Relaxed structures from a DFT study of a Si dangling bond (backed by three Si) near the interface of Hf0.5Zr0.5O2/SiO2 on Si(001)

They can include metastable forms and reference structures, such as a clean host or a free molecule. Learned potentials proposed many of the starting structures, and made any amorphous part.

A periodic cell (H7Hf34O260Si244Zr32, charge -1), relaxed in HSE06:
577
Lattice="10.8885 10.8885 0 -10.8885 10.8885 0 1.0861 -0.355 38.0228" pbc="T T T"
O -2.56 8.106 0.211
O -8.03 13.608 0.153
O 2.858 13.608 0.153
O -2.56 18.994 0.211
Si -1.42 9.261 0.273
Si -6.854 14.732 0.298
Si 4.034 14.732 0.298
Si -1.42 20.149 0.273
Si 1.601 1.721 0.426
Si 2.013 7.051 0.385
Si -6.776 9.386 0.442
Si 4.113 9.386 0.442
Si 1.6 12.61 0.426
Si 2.013 17.939 0.385
Si -3.677 6.967 0.508
Si -3.677 17.855 0.507
Si -1.707 3.568 0.63
Si -3.379 12.68 0.589
Si 7.509 12.68 0.59
Si -1.707 14.456 0.629
Si 0.249 8.144 1.557
Si -8.055 10.939 1.635
Si 2.833 10.939 1.634
Si 0.25 19.032 1.557
Si 3.03 5.455 1.727
Si -2.403 10.898 1.724
Si 8.485 10.898 1.725
Si -5.214 13.665 1.672
Si 5.674 13.664 1.672
Si 3.029 16.344 1.727
Si -2.572 5.381 1.814
Si -5.247 8.187 1.758
Si 5.642 8.186 1.757
Si -2.572 16.269 1.813
Si 0.108 2.756 1.862
Si 0.107 13.644 1.862
Si -1.096 6.791 3.007
Si -9.356 9.53 3.01
Si 1.531 9.531 3.009
Si -6.614 12.264 2.992
Si 4.273 12.264 2.992
Si -1.096 17.678 3.007
Si 1.563 4.153 3.078
Si -6.543 6.795 3.135
Si 4.346 6.795 3.135
Si -3.85 9.566 3.059
Si 7.038 9.564 3.058
Si 1.563 15.042 3.077
Si -1.1 1.287 3.2
Si -3.961 4.104 3.169
Si -1.101 12.176 3.199
Si -3.961 14.992 3.168
Si -2.536 2.704 4.444
Si 0.217 5.484 4.45
Si -7.972 8.187 4.395
Si -2.479 8.161 4.382
Si 2.915 8.186 4.393
Si -5.254 10.912 4.395
Si 5.633 10.909 4.392
Si -7.957 13.625 4.389
Si -2.536 13.592 4.445
Si 2.931 13.626 4.389
Si -2.478 19.049 4.382
Si -5.242 5.464 4.547
Si -10.628 10.833 4.505
Si 0.259 10.833 4.505
Si -5.242 16.351 4.546
Si 0.217 16.373 4.45
Si -1.153 4.088 5.781
Si 4.256 4.078 5.814
Si -3.829 6.833 5.814
Si 1.572 6.842 5.788
Si -6.6 9.541 5.771
Si -1.15 9.495 5.806
Si 4.288 9.538 5.77
Si -3.903 12.249 5.79
Si 6.984 12.247 5.785
Si -9.279 12.256 5.797
Si 1.607 12.258 5.797
Si -1.154 14.976 5.782
Si 4.254 14.968 5.813
Si -3.827 17.719 5.814
Si 1.571 17.73 5.788
Si -1.148 20.382 5.805
Si 0.216 2.726 7.14
Si 2.913 5.469 7.144
Si -5.223 8.191 7.148
Si 5.664 8.186 7.147
Si -2.524 10.883 7.124
Si 8.365 10.883 7.119
Si 0.215 13.615 7.143
Si 5.641 13.613 7.145
Si 2.914 16.361 7.146
Si -2.493 5.446 7.172
Si 0.209 8.155 7.173
Si -7.932 10.905 7.171
Si 2.953 10.903 7.168
Si -5.249 13.614 7.151
Si -2.493 16.334 7.175
Si 0.213 19.045 7.175
Si -1.171 1.358 8.48
Si -3.888 4.079 8.502
Si 1.565 4.112 8.498
Si -6.592 6.812 8.502
Si -1.144 6.808 8.545
Si 4.299 6.804 8.501
Si -9.311 9.527 8.51
Si -3.86 9.548 8.515
Si 1.571 9.529 8.507
Si 7.03 9.544 8.508
Si -1.173 12.25 8.486
Si -6.57 12.264 8.538
Si 4.316 12.266 8.53
Si -3.886 14.967 8.509
Si 1.562 15.004 8.498
Si -1.14 17.694 8.546
Si 2.953 2.781 9.849
Si 0.164 10.864 9.84
Si 11.061 10.87 9.834
Si 2.957 13.674 9.844
Si -5.234 5.446 9.865
Si 0.213 5.441 9.89
Si 5.647 5.436 9.876
Si -7.925 8.188 9.876
Si -2.523 8.174 9.889
Si 2.954 8.179 9.863
Si 8.372 8.178 9.887
Si -5.193 10.91 9.888
Si 5.698 10.913 9.875
Si -2.543 13.59 9.871
Si 8.354 13.597 9.858
Si 0.217 16.334 9.899
Si 1.568 1.37 11.083
Si 1.561 12.269 11.075
Si -1.199 4.086 11.202
Si -3.911 6.823 11.229
Si 1.587 6.821 11.223
Si 6.991 6.813 11.223
Si -6.528 9.538 11.227
Si 4.358 9.534 11.201
Si -1.2 14.974 11.201
Si 1.594 17.714 11.231
Si 4.321 4.09 11.292
Si -1.193 9.543 11.281
Si 9.715 9.537 11.271
Si -3.862 12.245 11.311
Si 7.032 12.249 11.291
Si 4.316 15.001 11.276
Si 0.181 2.656 12.433
Si -7.903 10.992 12.427
Si 2.968 10.975 12.403
Si 0.177 13.544 12.439
Si -2.548 5.472 12.569
Si 2.964 5.512 12.608
Si 0.216 8.171 12.579
Si 5.685 8.18 12.636
Si -2.549 16.351 12.581
Si 2.987 16.424 12.623
Si 0.24 19.079 12.593
Si -5.19 8.199 12.662
Si -2.583 10.829 12.728
Si 8.341 10.856 12.7
Si -5.236 13.585 12.695
Si 5.683 13.627 12.658
Si 1.544 4.032 13.715
Si 1.665 9.606 13.742
Si 1.54 14.942 13.7
Si -9.184 9.605 13.76
Si -1.168 6.827 13.936
Si -1.11 12.209 13.923
Si 4.282 12.209 13.923
Si 9.796 12.216 13.932
Si -1.15 17.713 13.925
Si 4.254 6.921 14.05
Si -6.559 12.114 14.002
Si -3.88 15.003 14.024
Si 7.014 15.027 14.023
Si -6.639 6.967 14.07
Si 7.011 9.483 14.148
Si -3.963 9.532 14.208
Si 2.664 2.498 15.056
Si 0.047 5.184 15.052
Si 2.624 13.415 15.061
Si 0.051 16.074 15.06
Si 0.582 0.189 15.158
Si -2.162 2.979 15.18
Si 3.282 8.782 15.213
Si -7.52 8.875 15.246
Si 5.101 10.407 15.222
Si 0.562 11.083 15.157
Si -2.158 13.861 15.188
Si -5.033 5.793 15.309
Si 5.862 5.768 15.314
Si 8.248 7.848 15.463
Si -2.667 7.889 15.457
O 1.565 1.412 15.598
Si -5.715 10.495 15.552
O 1.567 12.291 15.595
O -1.046 4.092 15.665
O -1.041 14.979 15.664
O -3.814 6.77 15.771
O 7.068 6.77 15.765
H 0.828 5.81 16.143
H 0.831 16.695 16.151
O 3.053 3.335 16.403
O 3.05 14.219 16.409
O -2.697 13.103 16.531
O 8.166 13.109 16.519
O 0.33 10.268 16.566
H 5.379 10.833 16.623
O 0.327 21.16 16.569
O 5.133 5.417 16.73
O 2.506 8.673 16.689
O 5.142 16.288 16.724
O 2.501 19.563 16.679
O -1.974 8.115 16.952
O -1.977 18.997 16.956
Si 1.298 9.381 17.532
Si 1.309 20.27 17.524
Si 2.589 3.398 17.943
O -4.399 14.462 17.923
O -0.844 5.947 18.004
Si -3.017 13.631 18.02
Si 7.87 13.627 18.017
Si 2.59 14.291 17.954
O 6.476 14.442 17.95
O -0.841 16.836 18.005
O 1.074 4.014 18.08
Si 5.316 4.659 18.132
O 1.074 14.899 18.087
Si 5.318 15.55 18.133
Si -1.095 7.538 18.188
O 0.345 8.273 18.223
Si -1.085 18.427 18.195
O 0.348 19.164 18.22
O -1.66 3.507 18.5
O -1.658 14.4 18.509
O 3.828 4.218 18.63
Si -0.38 4.524 18.637
O -8.242 12.816 18.582
O 2.657 12.814 18.582
O 3.828 15.112 18.633
Si -0.38 15.415 18.644
O -8.921 10.275 18.708
O 1.977 10.279 18.7
O -3.402 12.434 19.007
O 7.498 12.407 18.987
O -4.959 5.59 19.316
O 5.926 5.586 19.319
Si -8.831 11.665 19.525
Si 2.062 11.666 19.529
O -1.854 7.776 19.638
O -1.853 18.666 19.639
O 0.552 1.268 19.915
O 0.557 12.157 19.913
O -4.231 10.12 20.01
O 6.651 10.115 20.004
O -0.168 4.756 20.218
O -0.164 15.652 20.224
Si -3.359 11.473 20.285
Si 7.529 11.466 20.282
O -1.771 11.158 20.495
O 9.114 11.152 20.504
Si -4.519 5.225 20.83
Si -4.519 16.113 20.831
O -7.965 11.514 20.88
O 2.93 11.509 20.879
Si -0.502 1.042 21.087
O -3.069 4.59 21.122
Si -0.5 11.933 21.085
O -3.069 15.479 21.124
Si -1.681 8.018 21.233
Si -1.679 18.908 21.234
Hf -4.89 8.827 21.315
Hf 6 8.826 21.323
O -4.538 6.696 21.531
O 6.354 6.697 21.531
O -5.606 15.08 21.483
O 5.282 15.079 21.479
O -0.514 8.975 21.627
O -0.509 19.862 21.625
O 3.261 5.794 21.721
O -3.82 12.138 21.675
O 7.059 12.138 21.666
O 3.262 16.681 21.722
Zr -1.162 4.495 21.829
Zr -1.162 15.384 21.832
O -0.855 2.43 21.921
O 4.155 8.269 21.947
O -0.851 13.32 21.92
O -6.733 8.269 21.954
O -3.031 8.589 22.042
O 7.861 8.593 22.043
O -1.553 6.617 22.097
O -1.552 17.506 22.098
O 2.851 3.186 22.211
Si 3.893 4.4 22.243
O 1.562 7.723 22.199
O 2.853 14.072 22.207
Si 3.894 15.287 22.241
O 1.563 18.609 22.204
O 0.155 0.306 22.377
Si 3.026 7.218 22.427
O 0.158 11.196 22.374
Si 3.027 18.104 22.43
O -5.446 10.275 22.619
O 5.44 10.277 22.619
Hf -7.76 11.964 22.784
Hf 3.13 11.963 22.788
O 0.395 4.815 23.187
Zr 0.698 9.257 23.161
O 0.396 15.703 23.188
Zr 0.7 20.145 23.162
O -8.292 10.003 23.314
O 2.596 10.003 23.313
Zr -3.304 6.658 23.359
Zr -3.302 17.547 23.36
Hf -4.306 11.77 23.562
Hf 6.583 11.772 23.56
O -6.01 12.83 23.604
O 4.879 12.832 23.604
O 1.591 1.852 23.764
O 1.593 12.74 23.765
O 3.846 4.622 23.9
O -4.421 5.04 23.875
O 3.847 15.508 23.899
O -4.42 15.931 23.876
Hf -0.451 1.579 23.978
O -2.033 4.9 23.976
Hf -0.45 12.468 23.977
O -2.476 12.894 24.044
O 8.41 12.893 24.04
O -2.032 15.79 23.976
O 3.346 7.231 24.098
O -5.006 7.629 24.109
O 5.881 7.631 24.105
O 3.347 18.116 24.1
Hf 1.847 3.856 24.221
Zr -6.441 9.223 24.167
Zr 4.446 9.226 24.169
Hf 1.848 14.745 24.222
O 0.583 7.858 24.72
O 0.583 18.746 24.722
Zr -0.463 6.051 24.777
O -2.168 7.467 24.831
O -0.255 10.666 24.793
O 10.632 10.666 24.795
Zr -0.461 16.939 24.779
O -2.167 18.356 24.832
O -4.648 10.186 24.942
O 6.242 10.188 24.94
Hf 5.041 5.949 25.044
Hf 5.041 16.836 25.044
O -7.176 11.234 25.138
O 3.713 11.233 25.135
Zr -3.378 14.531 25.072
Zr 7.51 14.532 25.072
O 0.113 3.09 25.308
O 0.115 13.978 25.309
O 1.385 5.506 25.498
O 1.385 16.393 25.5
O -4.319 12.603 25.563
O 6.57 12.602 25.562
Zr -6.354 13.104 25.763
Zr 4.535 13.104 25.765
O 2.705 3.036 25.949
O 2.706 13.924 25.95
O -5.302 14.934 25.988
O 5.586 14.933 25.988
Hf 2.15 7.341 26.067
O -7.185 8.79 26.081
O 3.703 8.791 26.081
Hf 2.151 18.229 26.068
O -4.185 6.29 26.384
O 6.703 6.293 26.384
O 3.759 6.063 26.571
O -2.26 9.772 26.584
O 8.628 9.772 26.584
O 3.76 16.951 26.572
O -1.099 6.019 26.658
O -1.099 16.908 26.659
Hf -2.582 7.597 26.837
Hf 8.306 7.598 26.838
Hf -0.35 10.463 26.839
Hf 10.539 10.463 26.84
Zr -4.055 10.657 26.809
Zr 6.834 10.658 26.808
O 1.468 0.799 26.928
O 1.273 9.142 26.936
O 1.468 11.687 26.927
O 1.273 20.03 26.937
O -2.901 3.767 26.972
Zr -7.859 10.489 26.973
Zr 3.029 10.489 26.973
O -2.901 14.656 26.972
O -0.945 1.488 27.124
O -0.945 12.376 27.124
Hf 0.931 2.737 27.21
Hf 0.931 13.625 27.211
O -6.177 11.808 27.402
O 4.712 11.806 27.401
O -4.36 8.825 27.627
O 6.527 8.827 27.626
Zr -4.389 4.942 27.952
Zr -4.389 15.831 27.951
O 1.897 6.894 28.11
O -0.924 7.934 28.105
O 1.898 17.783 28.111
O -0.924 18.823 28.105
O -3.614 12.051 28.232
O 7.275 12.051 28.232
O -0.497 3.939 28.264
O -0.497 14.828 28.264
O 2.246 3.782 28.392
O 2.246 14.67 28.392
Hf -2.012 13.414 28.457
Hf 8.877 13.414 28.458
O -5.976 14.574 28.522
O 4.913 14.573 28.522
Zr 3.356 5.491 28.561
O -2.862 6.188 28.607
Zr 3.356 16.379 28.561
O -2.862 17.077 28.606
Hf -0.929 5.881 28.818
Hf -0.929 16.77 28.819
O -5.682 6.422 28.915
O 5.206 6.423 28.915
O -0.272 10.346 28.932
O 10.617 10.346 28.932
O -8.116 9.718 28.957
O 2.773 9.718 28.956
Zr 0.821 8.529 29.053
Zr 0.821 19.418 29.054
Zr -5.282 12.793 29.263
Zr 5.607 12.792 29.264
O 0.914 1.882 29.442
O 0.915 12.77 29.441
Hf -5.109 8.35 29.461
Hf 5.779 8.351 29.46
O -3.591 14.368 29.48
O 7.297 14.367 29.481
O -5.48 10.48 29.702
O 5.408 10.48 29.703
O -7.149 12.405 29.964
O 3.739 12.405 29.963
O 0.181 6.947 30.194
O 0.181 17.836 30.194
Hf 2.358 2.975 30.279
O -1.636 12.771 30.341
O 9.252 12.771 30.341
Hf 2.358 13.863 30.28
O 2.902 5.106 30.447
O 2.902 15.994 30.448
O -3.506 8.226 30.461
O 7.382 8.227 30.46
Hf -7.271 10.376 30.593
Hf 3.617 10.376 30.593
Zr -0.004 11.388 30.657
Zr 10.885 11.388 30.658
O -1.336 4.667 30.828
O -1.336 15.556 30.828
O -6.458 8.494 30.978
O 4.43 8.494 30.977
O 0.893 9.371 30.968
O 0.892 20.259 30.969
O -5.041 13.406 31.329
O 5.848 13.405 31.33
Zr -2.967 14.148 31.486
Zr 7.922 14.148 31.486
O 1.971 0.862 31.679
O 1.062 3.697 31.733
O 1.972 11.75 31.679
O 1.062 14.585 31.733
Si -0.302 4.508 32.046
Si -3.166 8.429 32.023
Si 7.723 8.43 32.022
Si -0.301 15.397 32.046
O 3.508 3.388 32.144
O 3.508 14.276 32.145
O -3.801 4.955 32.175
Hf 0.281 7.874 32.226
O -3.801 15.844 32.175
Hf 0.281 18.762 32.226
O 2.41 7.224 32.339
O -1.706 7.871 32.278
O 2.41 18.112 32.339
O -1.706 18.76 32.278
O -3.409 9.976 32.397
O 7.479 9.976 32.397
O -1.001 11.02 32.372
O 9.888 11.021 32.373
Zr 2.52 5.194 32.552
Si -6.056 13.499 32.602
Si 4.833 13.498 32.602
Zr 2.52 16.082 32.553
O 0.351 5.825 32.699
O -3.073 12.615 32.717
O 7.815 12.615 32.717
O 0.351 16.713 32.699
O -7.663 9.853 32.773
O 3.225 9.853 32.773
O -4.363 7.617 32.854
O 6.526 7.618 32.853
O 4.755 5.977 33.046
Hf -6.816 7.968 33.037
Hf 4.072 7.969 33.037
Si -2.472 11.157 33.017
Si 8.417 11.157 33.017
O -6.621 12.018 32.976
O 4.268 12.018 32.977
O 4.755 16.865 33.047
Si -8.13 11.375 33.072
Si 2.758 11.375 33.072
O -1.096 3.605 33.168
Si -4.489 5.968 33.193
Si 6.4 5.969 33.192
O -1.096 14.493 33.168
O -5.457 14.212 33.939
O 5.431 14.212 33.939
O 0.304 8.723 34.018
O 0.304 19.612 34.018
O 1.935 0.791 34.391
O 1.935 11.68 34.391
O 2.454 5.243 34.505
O 2.453 16.131 34.505
O -3.682 5.858 34.603
O -2.627 10.974 34.636
O 8.261 10.973 34.637
O -3.682 16.747 34.603
Si -0.885 3.446 34.826
Si -0.885 14.335 34.826
O 3.431 7.652 34.898
O 3.43 18.541 34.898
O 0.637 2.888 35.175
O 0.637 13.777 35.174
O -1.612 7.468 35.34
O -2.078 13.401 35.343
O 8.811 13.401 35.343
O -1.613 18.356 35.34
O 3.493 2.539 35.422
O -1.244 4.915 35.383
O 3.493 13.428 35.422
O -1.243 15.804 35.382
Si 1.968 1.95 35.536
Si 2.464 6.494 35.531
Si -0.124 8.151 35.455
Si 1.968 12.839 35.535
Si -5.771 13.691 35.468
Si 5.117 13.691 35.468
Si 2.464 17.383 35.531
Si -0.124 19.04 35.455
Si -2.388 6.068 35.575
O -4.676 12.476 35.605
O 6.213 12.476 35.605
Si -2.388 16.956 35.574
Si -3.066 12.148 35.655
Si 7.823 12.147 35.655
O 0.956 7.007 35.817
O 0.956 17.895 35.817
O -0.076 9.227 36.699
O -5.448 14.69 36.715
O 5.44 14.69 36.715
O -0.076 20.116 36.699
O 1.886 1.254 36.994
O 2.889 5.923 36.99
O 1.885 12.142 36.993
O 2.889 16.812 36.99
O -3.011 6.005 37.07
O -3.011 16.893 37.069
O -2.729 11.697 37.156
O 8.16 11.697 37.156
H -0.151 3.632 37.317
H -5.045 9.604 37.253
H 5.844 9.604 37.253
H -0.15 14.521 37.316
O -6.775 7.903 37.988
O 4.113 7.903 37.988
